Cubic CsVBr6 from first principles

This crystal was derived from CsVCl6 (F-43m; itself a constructed crystal) by replacing Cl by Br.

How was it computed?
The geometry is from r2SCAN (VASP, 520 eV cutoff) under symmetry constraints. Single-point runs followed with the hybrid HSE06 (VASP). Values from PBEsol (Quantum ESPRESSO) follow a separate relaxation.

Computing times, on virtual CPUs of a shared Intel Xeon server
Method | k-points | One run
r2SCAN (VASP) | 7×7×7 | not given
r2SCAN (GPAW) | 7×7×7 | 21 min on 8 CPUs
PBEsol (Quantum ESPRESSO) | 7×7×7 | not given
TPSS (VASP) | 7×7×7 | not given
B3PW91 (VASP) | 4×4×4 | not given
HSE06 (VASP) | 6×6×6 | not given
One run is the wall time to compute the 8-atom cell from scratch, at fixed geometry with those k-points, plus any analysis of its bands, orbitals and charges, which differs between methods. HSE06 (VASP) takes its exact exchange from every second k-point along each axis.

The formation energy's elemental references include the Br2 molecule.

Where are the atoms?
The crystal is cubic (F-43m). Its primitive cell in JSON:
{"lattice_angstrom": [[0.0, 5.3127, 5.3127], [5.3127, 0.0, 5.3127], [5.3127, 5.3127, 0.0]], "species": ["Br", "Br", "Br", "Br", "Br", "Br", "V", "Cs"], "fractional": [[0.9797, 0.5203, 0.5203], [0.9797, 0.9797, 0.5203], [0.5203, 0.9797, 0.9797], [0.5203, 0.5203, 0.9797], [0.5203, 0.9797, 0.5203], [0.9797, 0.5203, 0.9797], [0.75, 0.75, 0.75], [0.0, 0.0, 0.0]]}

What does the calculation predict?
Band gap (eV): r2SCAN gives 0.56, HSE06 gives 1.37, PBEsol gives 0.29
Formation energy (eV/atom): r2SCAN gives −1.230, PBEsol gives −1.105
Volume per atom (Å³): r2SCAN gives 37.49, PBEsol gives 34.72

In r2SCAN the gap is nearly direct; the valence edge is mainly Br p; the conduction edge is mainly V d. Local-orbital LDA in the program SIESTA disagrees on the volume per atom, giving 29.91 Å³. The hybrid B3PW91 in the program VASP disagrees on the band gap, giving 1.72 eV.